Relaxed crystal structures

CdCrSe2 (I212121), relaxed in r2SCAN:
{"group": "I2_12_12_1", "cell": {"a": 4.676, "b": 6.564, "c": 13.032}, "sites": [["Cd", "4c", 0, 0.25, 0.1344], ["Cr", "4c", 0, 0.25, 0.6181], ["Se", "4a", 0.6807, 0, 0.25], ["Se", "4b", 0.25, 0.9967, 0]]}

CrSeBr (P42/mmc), relaxed in r2SCAN:
{"group": "P4_2/mmc", "cell": {"a": 7.469, "c": 5.099}, "sites": [["Cr", "4j", 0.2544, 0, 0], ["Se", "4l", 0.2227, 0, 0.5], ["Br", "4k", 0.2326, 0.5, 0.5]]}

Cr2Se2S (C2/m), relaxed in r2SCAN:
{"group": "C2/m", "cell": {"a": 6.136, "b": 10.75, "c": 6.144, "beta": 105.28}, "sites": [["Cr", "2a", 0, 0, 0], ["Cr", "4g", 0, 0.3366, 0], ["Cr", "2d", 0.5, 0, 0.5], ["S", "4i", 0.2892, 0, 0.7861], ["Se", "8j", 0.2385, 0.1603, 0.2518]]}

CrSeI (F-43m), relaxed in r2SCAN:
{"group": "F-43m", "cell": {"a": 11.003}, "sites": [["Cr", "16e", 0.6148, 0.6148, 0.6148], ["Se", "16e", 0.389, 0.389, 0.389], ["I", "16e", 0.8733, 0.8733, 0.8733]]}

PbCr2Se4 (P2/m), relaxed in r2SCAN:
{"group": "P2/m", "cell": {"a": 6.427, "b": 3.793, "c": 7.258, "beta": 106.78}, "sites": [["Pb", "1a", 0, 0, 0], ["Cr", "1f", 0, 0.5, 0.5], ["Cr", "1g", 0.5, 0, 0.5], ["Se", "2m", 0.2313, 0, 0.6971], ["Se", "2n", 0.2706, 0.5, 0.3021]]}

CrSeI (P42/mmc), relaxed in r2SCAN:
{"group": "P4_2/mmc", "cell": {"a": 7.929, "c": 5.095}, "sites": [["Cr", "4j", 0.2424, 0, 0], ["Se", "4l", 0.2098, 0, 0.5], ["I", "4k", 0.2319, 0.5, 0.5]]}
